Relaxed structures from a DFT study of Ag substituting for Si at the (011) twin boundary in C54 TiSi2

They can include metastable forms and reference structures, such as a clean host or a free molecule. Learned potentials proposed many of the starting structures, and made any amorphous part.

A slab (1 Ag, 127 Si and 64 Ti atoms), relaxed in r2SCAN with the first 40 atoms held:
192
Lattice="9.5577 5.9227 0 -9.5577 5.9227 0 0 0 36.36" pbc="T T F"
Si 0.636 0.672 14.702
Si -5.349 3.63 14.705
Si -0.57 3.63 14.705
Si 4.209 3.63 14.705
Si -4.143 6.595 14.702
Si 0.636 6.595 14.702
Si 5.415 6.595 14.702
Si -0.57 9.553 14.705
Si -2.964 2.669 15.547
Si 1.815 2.669 15.547
Si -6.527 5.633 15.548
Si -1.748 5.633 15.548
Si 3.031 5.633 15.548
Si 7.81 5.633 15.548
Si -2.964 8.592 15.547
Si 1.815 8.592 15.547
Ti -0.604 1.732 16.701
Ti -4.108 4.691 16.7
Ti 0.671 4.692 16.7
Ti 5.45 4.691 16.7
Ti -5.383 7.656 16.701
Ti -0.604 7.655 16.701
Ti 4.175 7.655 16.701
Ti 0.671 10.614 16.7
Si -2.963 2.673 17.856
Si 1.816 2.673 17.856
Si -6.526 5.635 17.856
Si -1.747 5.635 17.856
Si 3.032 5.635 17.856
Si 7.811 5.635 17.856
Si -2.963 8.596 17.856
Si 1.816 8.596 17.856
Si 0.637 0.671 18.694
Si -5.348 3.632 18.695
Si -0.569 3.632 18.695
Si 4.21 3.632 18.695
Si -4.142 6.594 18.694
Si 0.637 6.594 18.694
Si 5.416 6.594 18.694
Si -0.569 9.555 18.695
Si -0.213 3.077 6.499
Si 4.565 3.078 6.499
Si -0.213 9 6.499
Si 4.567 8.999 6.499
Si -5.43 5.339 6.907
Si -0.651 5.34 6.906
Si 4.128 5.341 6.906
Si -0.652 11.263 6.907
Ti -2.95 4.286 7.747
Ti 1.829 4.285 7.747
Ti 6.607 4.286 7.747
Ti 1.828 10.209 7.747
Ti -1.768 1.414 7.801
Ti -6.546 7.336 7.801
Ti -1.767 7.336 7.801
Ti 3.011 7.336 7.801
Si -8.889 6.335 8.734
Si -4.11 6.335 8.734
Si 0.668 6.335 8.734
Si 5.447 6.335 8.734
Si -5.333 3.396 8.818
Si -0.554 3.396 8.818
Si 4.225 3.397 8.818
Si -0.554 9.319 8.818
Si -2.967 2.441 9.727
Si 1.812 2.441 9.727
Si -6.502 5.354 9.726
Si -1.723 5.354 9.726
Si 3.056 5.354 9.725
Si 7.835 5.354 9.725
Si -2.967 8.363 9.727
Si 1.812 8.363 9.727
Ti -0.564 1.477 10.704
Ti -4.131 4.471 10.728
Ti 0.648 4.471 10.728
Ti 5.427 4.471 10.728
Ti -5.343 7.4 10.703
Ti -0.564 7.4 10.703
Ti 4.215 7.4 10.704
Ti 0.648 10.394 10.728
Si -1.752 3.527 11.686
Si 3.026 3.527 11.686
Si -7.726 6.507 11.668
Si -2.947 6.507 11.668
Si 1.831 6.507 11.668
Si 6.61 6.507 11.668
Si -1.753 9.45 11.686
Si 3.026 9.45 11.686
Si 0.622 2.517 12.719
Si -5.333 5.48 12.723
Si -0.554 5.48 12.723
Si 4.225 5.48 12.723
Si -4.157 8.44 12.719
Si 0.621 8.44 12.718
Si 5.401 8.44 12.719
Si -0.554 11.403 12.723
Ti -1.749 1.593 13.67
Ti -2.965 4.553 13.672
Ti 1.814 4.554 13.672
Ti 6.593 4.554 13.672
Ti -6.527 7.516 13.67
Ti -1.749 7.516 13.671
Ti 3.03 7.516 13.671
Ti 1.814 10.476 13.672
Ti -1.745 1.596 19.73
Ti -2.967 4.556 19.731
Ti 1.813 4.557 19.727
Ti 6.592 4.555 19.727
Ti -6.524 7.518 19.729
Ti -1.744 7.518 19.73
Ti 3.034 7.518 19.729
Ti 1.812 10.478 19.728
Si 0.626 2.53 20.682
Si -5.338 5.488 20.679
Si -0.553 5.487 20.68
Si 4.224 5.491 20.683
Si -4.155 8.45 20.681
Si 0.623 8.448 20.683
Si 5.4 8.448 20.68
Si -0.554 11.411 20.682
Si -1.755 3.545 21.726
Si 3.025 3.544 21.724
Si -7.739 6.498 21.723
Si -2.954 6.495 21.723
Si 1.824 6.5 21.726
Si 6.602 6.505 21.728
Si -1.754 9.46 21.727
Si 3.022 9.46 21.726
Ti -0.565 1.5 22.672
Ti -4.152 4.457 22.669
Ti 0.624 4.465 22.688
Ti 5.41 4.468 22.68
Ti -5.343 7.416 22.672
Ti -0.562 7.413 22.683
Ti 4.217 7.417 22.684
Ti 0.628 10.375 22.68
Si -2.956 2.425 23.634
Si 1.814 2.43 23.632
Si -6.532 5.377 23.634
Si -1.767 5.382 23.647
Si 3.02 5.378 23.638
Si 7.806 5.378 23.635
Si -2.954 8.345 23.637
Si 1.822 8.333 23.638
Si 0.622 0.458 24.658
Si -5.329 3.423 24.675
Si -0.573 3.432 24.666
Si 4.238 3.434 24.669
Si -4.137 6.375 24.653
Si 0.622 6.381 24.696
Si 5.412 6.389 24.682
Si -0.555 9.335 24.681
Ti -1.76 1.421 25.634
Ti 6.609 4.336 25.645
Ti -6.516 7.349 25.601
Ti -1.739 7.299 25.629
Ti 3.038 7.322 25.63
Ti 1.829 10.284 25.643
Ti -2.934 4.378 25.701
Ti 1.826 4.357 25.667
Si 0.585 2.309 26.592
Si -5.344 5.315 26.581
Si -4.132 8.21 26.584
Si 0.668 8.232 26.632
Si -0.597 11.214 26.59
Si 4.208 5.298 26.654
Si 5.423 8.265 26.658
Si -0.585 5.333 26.814
Si -7.763 6.325 27.44
Si 1.86 6.244 27.543
Si 6.547 6.247 27.488
Si 3.118 3.306 27.578
Si -1.732 9.191 27.579
Si 3.077 9.253 27.623
Si -1.712 3.284 27.675
Si -2.942 6.341 27.668
Ti 0.829 4.108 28.549
Ti 5.454 4.159 28.525
Ti 0.719 10.233 28.503
Ti -0.679 1.167 28.583
Ti -4.19 4.329 28.58
Ti -5.397 7.187 28.575
Ti 4.24 7.22 28.657
Ti -0.437 7.335 28.74
Si -2.868 7.959 29.512
Si 1.974 8.376 29.623
Si -2.908 2.501 29.675
Si -6.5 4.751 29.688
Si -7.899 6.657 29.742
Si 6.566 6.146 29.846
Si 1.859 6.076 29.88
Ag -1.547 10.077 30.156

A slab (128 Si and 64 Ti atoms), relaxed in r2SCAN with the first 40 atoms held:
192
Lattice="9.5577 5.9227 0 -9.5577 5.9227 0 0 0 36.36" pbc="T T F"
Si 0.636 0.672 14.702
Si -5.349 3.63 14.705
Si -0.57 3.63 14.705
Si 4.209 3.63 14.705
Si -4.143 6.595 14.702
Si 0.636 6.595 14.702
Si 5.415 6.595 14.702
Si -0.57 9.553 14.705
Si -2.964 2.669 15.547
Si 1.815 2.669 15.547
Si -6.527 5.633 15.548
Si -1.748 5.633 15.548
Si 3.031 5.633 15.548
Si 7.81 5.633 15.548
Si -2.964 8.592 15.547
Si 1.815 8.592 15.547
Ti -0.604 1.732 16.701
Ti -4.108 4.691 16.7
Ti 0.671 4.692 16.7
Ti 5.45 4.691 16.7
Ti -5.383 7.656 16.701
Ti -0.604 7.655 16.701
Ti 4.175 7.655 16.701
Ti 0.671 10.614 16.7
Si -2.963 2.673 17.856
Si 1.816 2.673 17.856
Si -6.526 5.635 17.856
Si -1.747 5.635 17.856
Si 3.032 5.635 17.856
Si 7.811 5.635 17.856
Si -2.963 8.596 17.856
Si 1.816 8.596 17.856
Si 0.637 0.671 18.694
Si -5.348 3.632 18.695
Si -0.569 3.632 18.695
Si 4.21 3.632 18.695
Si -4.142 6.594 18.694
Si 0.637 6.594 18.694
Si 5.416 6.594 18.694
Si -0.569 9.555 18.695
Si -0.214 3.078 6.498
Si 4.564 3.079 6.498
Si -0.214 9.001 6.498
Si 4.566 9 6.499
Si -5.43 5.34 6.906
Si -0.651 5.34 6.905
Si 4.128 5.341 6.906
Si -0.651 11.263 6.906
Ti -2.95 4.286 7.746
Ti 1.829 4.286 7.746
Ti 6.607 4.286 7.747
Ti 1.829 10.209 7.747
Ti -1.768 1.413 7.801
Ti -6.546 7.336 7.801
Ti -1.767 7.336 7.801
Ti 3.011 7.336 7.801
Si -8.889 6.335 8.734
Si -4.11 6.335 8.734
Si 0.668 6.335 8.734
Si 5.447 6.335 8.734
Si -5.332 3.397 8.818
Si -0.554 3.397 8.818
Si 4.225 3.397 8.818
Si -0.554 9.319 8.818
Si -2.966 2.441 9.727
Si 1.812 2.441 9.727
Si -6.502 5.354 9.726
Si -1.723 5.354 9.726
Si 3.056 5.354 9.725
Si 7.835 5.354 9.725
Si -2.967 8.363 9.727
Si 1.812 8.363 9.727
Ti -0.564 1.477 10.703
Ti -4.131 4.471 10.728
Ti 0.648 4.471 10.728
Ti 5.427 4.471 10.728
Ti -5.343 7.4 10.703
Ti -0.564 7.4 10.703
Ti 4.215 7.4 10.703
Ti 0.648 10.394 10.728
Si -1.752 3.527 11.686
Si 3.026 3.527 11.686
Si -7.726 6.507 11.668
Si -2.947 6.507 11.668
Si 1.831 6.507 11.668
Si 6.611 6.507 11.668
Si -1.752 9.45 11.686
Si 3.026 9.45 11.686
Si 0.622 2.517 12.719
Si -5.333 5.48 12.723
Si -0.554 5.481 12.723
Si 4.225 5.48 12.723
Si -4.157 8.44 12.718
Si 0.621 8.44 12.719
Si 5.401 8.44 12.719
Si -0.554 11.403 12.723
Ti -1.749 1.593 13.67
Ti -2.965 4.553 13.672
Ti 1.814 4.554 13.672
Ti 6.593 4.553 13.672
Ti -6.528 7.516 13.67
Ti -1.749 7.516 13.671
Ti 3.03 7.516 13.671
Ti 1.814 10.476 13.672
Ti -1.745 1.595 19.73
Ti -2.966 4.557 19.729
Ti 1.813 4.556 19.726
Ti 6.592 4.555 19.727
Ti -6.524 7.519 19.728
Ti -1.744 7.518 19.729
Ti 3.033 7.519 19.729
Ti 1.812 10.478 19.728
Si 0.625 2.529 20.681
Si -5.337 5.489 20.681
Si -0.554 5.489 20.683
Si 4.224 5.49 20.683
Si 0.623 8.448 20.683
Si 5.4 8.449 20.68
Si -4.157 8.45 20.68
Si -0.555 11.411 20.682
Si -1.758 3.542 21.723
Si 3.025 3.543 21.722
Si -7.737 6.5 21.723
Si -2.956 6.5 21.724
Si 1.825 6.499 21.726
Si 6.599 6.504 21.728
Si -1.756 9.457 21.725
Si 3.022 9.463 21.728
Ti -0.566 1.499 22.669
Ti -4.155 4.462 22.677
Ti 0.626 4.464 22.686
Ti 5.412 4.462 22.681
Ti -5.344 7.42 22.674
Ti -0.561 7.414 22.682
Ti 4.216 7.417 22.681
Ti 0.628 10.376 22.68
Si -2.962 2.426 23.634
Si 1.818 2.426 23.633
Si -6.539 5.387 23.638
Si -1.765 5.385 23.64
Si 3.021 5.375 23.638
Si 7.805 5.379 23.634
Si -2.951 8.342 23.642
Si 1.817 8.331 23.639
Si 0.624 0.465 24.656
Si -5.342 3.426 24.672
Si -0.573 3.431 24.663
Si 4.244 3.431 24.676
Si -4.148 6.391 24.665
Si 0.618 6.375 24.699
Si 5.404 6.385 24.677
Si -0.561 9.328 24.674
Ti -1.759 1.413 25.626
Ti 6.609 4.351 25.643
Ti -1.746 7.292 25.649
Ti 3.027 7.326 25.637
Ti -6.52 7.354 25.621
Ti 1.815 10.287 25.643
Ti 1.823 4.339 25.657
Ti -2.957 4.381 25.66
Si 0.584 2.309 26.609
Si -5.336 5.328 26.601
Si 4.191 5.282 26.631
Si -4.114 8.232 26.634
Si 0.658 8.235 26.642
Si 5.397 8.282 26.645
Si -0.58 11.216 26.575
Si -0.6 5.282 26.773
Si 1.819 6.218 27.524
Si -7.764 6.313 27.465
Si 6.538 6.269 27.459
Si -1.755 3.277 27.595
Si 3.102 3.315 27.61
Si -1.709 9.205 27.586
Si 3.053 9.265 27.623
Si -2.945 6.301 27.679
Ti -0.668 1.193 28.622
Ti 0.773 4.1 28.572
Ti 5.455 4.239 28.57
Ti -4.164 4.294 28.593
Ti -5.388 7.201 28.598
Ti 4.161 7.194 28.59
Ti 0.657 10.265 28.587
Ti -0.487 7.224 28.685
Si -2.749 8.233 29.551
Si 1.925 8.351 29.564
Si -6.491 4.775 29.677
Si -1.669 10.537 29.678
Si -2.397 2.84 29.828
Si 6.464 6.469 29.809
Si -7.84 6.723 29.756
Si 1.913 6.051 29.858

A slab (1 Ag, 127 Si and 64 Ti atoms), relaxed in r2SCAN with the first 40 atoms held:
192
Lattice="9.5577 5.9227 0 -9.5577 5.9227 0 0 0 36.36" pbc="T T F"
Si 0.636 0.672 14.702
Si -5.349 3.63 14.705
Si -0.57 3.63 14.705
Si 4.209 3.63 14.705
Si -4.143 6.595 14.702
Si 0.636 6.595 14.702
Si 5.415 6.595 14.702
Si -0.57 9.553 14.705
Si -2.964 2.669 15.547
Si 1.815 2.669 15.547
Si -6.527 5.633 15.548
Si -1.748 5.633 15.548
Si 3.031 5.633 15.548
Si 7.81 5.633 15.548
Si -2.964 8.592 15.547
Si 1.815 8.592 15.547
Ti -0.604 1.732 16.701
Ti -4.108 4.691 16.7
Ti 0.671 4.692 16.7
Ti 5.45 4.691 16.7
Ti -5.383 7.656 16.701
Ti -0.604 7.655 16.701
Ti 4.175 7.655 16.701
Ti 0.671 10.614 16.7
Si -2.963 2.673 17.856
Si 1.816 2.673 17.856
Si -6.526 5.635 17.856
Si -1.747 5.635 17.856
Si 3.032 5.635 17.856
Si 7.811 5.635 17.856
Si -2.963 8.596 17.856
Si 1.816 8.596 17.856
Si 0.637 0.671 18.694
Si -5.348 3.632 18.695
Si -0.569 3.632 18.695
Si 4.21 3.632 18.695
Si -4.142 6.594 18.694
Si 0.637 6.594 18.694
Si 5.416 6.594 18.694
Si -0.569 9.555 18.695
Si -0.214 3.078 6.498
Si 4.565 3.078 6.499
Si -0.214 9.001 6.498
Si 4.565 9 6.499
Si -5.43 5.34 6.906
Si -0.651 5.34 6.906
Si 4.128 5.34 6.906
Si -0.651 11.263 6.906
Ti -2.951 4.286 7.747
Ti 1.828 4.286 7.747
Ti 6.607 4.286 7.747
Ti 1.828 10.209 7.746
Ti -1.768 1.413 7.801
Ti -6.547 7.336 7.801
Ti -1.768 7.336 7.801
Ti 3.011 7.336 7.801
Si -8.89 6.335 8.734
Si -4.111 6.335 8.734
Si 0.668 6.335 8.734
Si 5.447 6.335 8.734
Si -5.333 3.396 8.818
Si -0.554 3.397 8.818
Si 4.225 3.397 8.818
Si -0.554 9.319 8.818
Si -2.967 2.441 9.727
Si 1.812 2.441 9.727
Si -6.502 5.354 9.725
Si -1.723 5.354 9.726
Si 3.056 5.354 9.726
Si 7.835 5.354 9.725
Si -2.967 8.363 9.727
Si 1.812 8.363 9.727
Ti -0.564 1.477 10.703
Ti -4.131 4.471 10.728
Ti 0.647 4.471 10.728
Ti 5.426 4.471 10.728
Ti -5.343 7.4 10.703
Ti -0.564 7.4 10.703
Ti 4.215 7.4 10.704
Ti 0.648 10.394 10.728
Si -1.753 3.527 11.686
Si 3.026 3.527 11.686
Si -7.726 6.507 11.668
Si -2.947 6.507 11.668
Si 1.831 6.507 11.669
Si 6.61 6.507 11.668
Si -1.753 9.45 11.686
Si 3.026 9.45 11.686
Si 0.621 2.517 12.719
Si -5.333 5.48 12.723
Si -0.554 5.48 12.723
Si 4.224 5.48 12.723
Si -4.157 8.44 12.719
Si 0.621 8.44 12.719
Si 5.401 8.44 12.719
Si -0.554 11.403 12.723
Ti -1.749 1.593 13.67
Ti -2.965 4.554 13.672
Ti 1.814 4.553 13.672
Ti 6.593 4.554 13.672
Ti -6.528 7.516 13.671
Ti -1.749 7.516 13.67
Ti 3.03 7.516 13.671
Ti 1.814 10.476 13.672
Ti -1.745 1.597 19.732
Ti -2.967 4.556 19.728
Ti 1.813 4.558 19.728
Ti 6.591 4.555 19.727
Ti -6.523 7.518 19.728
Ti -1.745 7.518 19.729
Ti 3.034 7.518 19.729
Ti 1.813 10.479 19.727
Si 0.625 2.531 20.682
Si -5.336 5.489 20.682
Si -0.554 5.49 20.681
Si 4.223 5.488 20.684
Si -4.156 8.449 20.685
Si 0.622 8.45 20.681
Si 5.401 8.451 20.683
Si -0.556 11.41 20.679
Si -1.758 3.547 21.728
Si 3.024 3.542 21.724
Si -7.739 6.494 21.718
Si -2.953 6.499 21.725
Si 1.824 6.503 21.726
Si 6.599 6.498 21.723
Si -1.755 9.461 21.727
Si 3.024 9.463 21.725
Ti -0.567 1.497 22.667
Ti -4.153 4.463 22.679
Ti 0.625 4.466 22.682
Ti 5.409 4.46 22.681
Ti -5.341 7.421 22.686
Ti -0.559 7.419 22.684
Ti 4.216 7.415 22.678
Ti 0.626 10.374 22.673
Si -2.963 2.425 23.632
Si 1.815 2.432 23.631
Si -6.538 5.375 23.635
Si -1.762 5.39 23.648
Si 3.021 5.382 23.642
Si 7.803 5.377 23.635
Si -2.948 8.338 23.643
Si 1.827 8.342 23.636
Si 0.625 0.45 24.644
Si -5.335 3.431 24.68
Si -0.567 3.441 24.665
Si 4.236 3.434 24.687
Si -4.133 6.375 24.672
Si 0.624 6.389 24.695
Si 5.413 6.377 24.668
Si -0.553 9.35 24.685
Ti -1.758 1.423 25.621
Ti 6.613 4.333 25.649
Ti -6.505 7.325 25.584
Ti 3.029 7.337 25.634
Ti -2.939 4.346 25.676
Ti 1.825 4.347 25.66
Ti -1.736 7.329 25.66
Ti 1.821 10.286 25.67
Si 0.625 2.293 26.546
Si -5.349 5.3 26.629
Si 4.199 5.31 26.625
Si -4.112 8.218 26.647
Si 5.427 8.23 26.632
Si -0.589 11.237 26.602
Si -0.551 5.303 26.721
Si 0.645 8.237 26.662
Si -7.735 6.342 27.469
Si 1.826 6.252 27.53
Si 6.584 6.259 27.524
Si 3.125 3.263 27.569
Si -2.934 6.26 27.572
Si 3.034 9.204 27.632
Si -1.695 3.306 27.655
Si -1.712 9.223 27.655
Ti -0.599 1.235 28.55
Ti 0.827 4.106 28.54
Ti -4.159 4.258 28.554
Ti 5.364 4.289 28.556
Ti -5.347 7.114 28.65
Ti 4.19 7.178 28.613
Ti 0.653 10.311 28.553
Ti -0.554 7.188 28.672
Si -3.028 2.245 29.444
Si -3.078 8.251 29.486
Si 1.792 8.376 29.628
Si 1.744 1.142 29.691
Si 7.022 5.888 29.817
Si -2.751 6.007 29.913
Si 1.963 6.076 29.872
Ag -6.623 4.811 30.187

A slab (128 Si and 64 Ti atoms), relaxed in r2SCAN with the first 40 atoms held:
192
Lattice="9.5577 5.9227 0 -9.5577 5.9227 0 0 0 36.36" pbc="T T F"
Si 0.636 0.672 14.702
Si -5.349 3.63 14.705
Si -0.57 3.63 14.705
Si 4.209 3.63 14.705
Si -4.143 6.595 14.702
Si 0.636 6.595 14.702
Si 5.415 6.595 14.702
Si -0.57 9.553 14.705
Si -2.964 2.669 15.547
Si 1.815 2.669 15.547
Si -6.527 5.633 15.548
Si -1.748 5.633 15.548
Si 3.031 5.633 15.548
Si 7.81 5.633 15.548
Si -2.964 8.592 15.547
Si 1.815 8.592 15.547
Ti -0.604 1.732 16.701
Ti -4.108 4.691 16.7
Ti 0.671 4.692 16.7
Ti 5.45 4.691 16.7
Ti -5.383 7.656 16.701
Ti -0.604 7.655 16.701
Ti 4.175 7.655 16.701
Ti 0.671 10.614 16.7
Si -2.963 2.673 17.856
Si 1.816 2.673 17.856
Si -6.526 5.635 17.856
Si -1.747 5.635 17.856
Si 3.032 5.635 17.856
Si 7.811 5.635 17.856
Si -2.963 8.596 17.856
Si 1.816 8.596 17.856
Si 0.637 0.671 18.694
Si -5.348 3.632 18.695
Si -0.569 3.632 18.695
Si 4.21 3.632 18.695
Si -4.142 6.594 18.694
Si 0.637 6.594 18.694
Si 5.416 6.594 18.694
Si -0.569 9.555 18.695
Si -0.213 3.078 6.499
Si 4.565 3.078 6.498
Si -0.214 9.001 6.498
Si 4.566 9 6.499
Si -5.43 5.34 6.906
Si -0.651 5.34 6.906
Si 4.128 5.34 6.906
Si -0.651 11.263 6.906
Ti -2.95 4.286 7.747
Ti 1.829 4.286 7.747
Ti 6.607 4.286 7.747
Ti 1.828 10.209 7.747
Ti -1.768 1.413 7.801
Ti -6.546 7.336 7.801
Ti -1.767 7.336 7.801
Ti 3.011 7.336 7.801
Si -8.889 6.335 8.734
Si -4.11 6.335 8.734
Si 0.668 6.335 8.734
Si 5.447 6.335 8.734
Si -5.333 3.397 8.818
Si -0.554 3.397 8.818
Si 4.225 3.397 8.818
Si -0.554 9.319 8.818
Si -2.967 2.441 9.727
Si 1.812 2.441 9.727
Si -6.502 5.354 9.726
Si -1.723 5.354 9.726
Si 3.056 5.354 9.726
Si 7.835 5.354 9.725
Si -2.967 8.363 9.727
Si 1.812 8.364 9.727
Ti -0.564 1.477 10.704
Ti -4.131 4.471 10.728
Ti 0.648 4.471 10.728
Ti 5.427 4.471 10.728
Ti -5.343 7.4 10.703
Ti -0.564 7.4 10.703
Ti 4.215 7.4 10.703
Ti 0.648 10.394 10.728
Si -1.753 3.527 11.686
Si 3.026 3.527 11.686
Si -7.726 6.507 11.668
Si -2.948 6.507 11.668
Si 1.831 6.507 11.668
Si 6.61 6.507 11.668
Si -1.753 9.45 11.686
Si 3.026 9.45 11.686
Si 0.621 2.517 12.719
Si -5.333 5.48 12.723
Si -0.554 5.481 12.723
Si 4.224 5.48 12.723
Si -4.157 8.44 12.719
Si 0.622 8.44 12.719
Si 5.401 8.44 12.719
Si -0.554 11.403 12.723
Ti -1.749 1.593 13.67
Ti -2.965 4.554 13.672
Ti 1.814 4.554 13.672
Ti 6.593 4.554 13.672
Ti -6.528 7.516 13.671
Ti -1.749 7.516 13.67
Ti 3.03 7.516 13.67
Ti 1.814 10.476 13.672
Ti -1.745 1.596 19.731
Ti -2.967 4.556 19.729
Ti 1.813 4.557 19.727
Ti 6.591 4.555 19.727
Ti -6.523 7.517 19.727
Ti -1.745 7.519 19.73
Ti 3.034 7.517 19.729
Ti 1.813 10.479 19.727
Si 0.626 2.53 20.683
Si -5.336 5.489 20.681
Si -0.554 5.489 20.682
Si 4.223 5.488 20.684
Si 5.402 8.45 20.683
Si -4.156 8.45 20.683
Si 0.624 8.451 20.681
Si -0.554 11.41 20.681
Si -1.756 3.543 21.725
Si 3.024 3.54 21.724
Si -7.739 6.496 21.719
Si -2.954 6.499 21.723
Si 1.822 6.5 21.724
Si 6.601 6.499 21.725
Si -1.756 9.462 21.727
Si 3.023 9.461 21.723
Ti -0.565 1.499 22.673
Ti -4.15 4.462 22.675
Ti 0.626 4.463 22.683
Ti 5.41 4.462 22.683
Ti -5.341 7.42 22.682
Ti -0.56 7.42 22.68
Ti 4.216 7.416 22.681
Ti 0.627 10.376 22.679
Si -2.96 2.425 23.634
Si 1.819 2.425 23.633
Si -6.536 5.379 23.635
Si -1.761 5.389 23.643
Si 3.021 5.377 23.637
Si 7.801 5.38 23.639
Si -2.948 8.34 23.639
Si 1.825 8.341 23.635
Si 0.62 0.455 24.658
Si -5.337 3.427 24.671
Si -0.567 3.44 24.669
Si 4.235 3.432 24.685
Si -4.134 6.379 24.665
Si 0.622 6.385 24.686
Si 5.413 6.38 24.671
Si -0.559 9.351 24.684
Ti -1.762 1.426 25.636
Ti 6.607 4.333 25.65
Ti -6.508 7.327 25.602
Ti 3.03 7.333 25.63
Ti 1.82 10.283 25.649
Ti -2.944 4.346 25.663
Ti 1.821 4.349 25.656
Ti -1.741 7.326 25.653
Si 0.626 2.298 26.572
Si -5.334 5.299 26.591
Si 4.193 5.295 26.622
Si -0.607 11.221 26.606
Si -0.554 5.31 26.712
Si -4.117 8.221 26.656
Si 0.648 8.242 26.655
Si 5.42 8.248 26.652
Si -7.747 6.312 27.467
Si 1.824 6.251 27.535
Si 6.565 6.258 27.528
Si 3.109 3.267 27.581
Si -2.934 6.256 27.564
Si -1.732 9.21 27.649
Si 3.034 9.241 27.633
Si -1.702 3.315 27.654
Ti -0.632 1.226 28.541
Ti 0.804 4.128 28.527
Ti -4.22 4.301 28.614
Ti 5.36 4.275 28.559
Ti 4.174 7.173 28.617
Ti 0.643 10.281 28.571
Ti -5.351 7.105 28.655
Ti -0.549 7.188 28.66
Si -3.051 2.252 29.406
Si -3.073 8.249 29.502
Si 1.82 8.307 29.535
Si -6.562 4.715 29.689
Si 6.972 5.907 29.832
Si -7.879 6.69 29.767
Si -2.652 5.998 29.886
Si 1.998 6.018 29.873
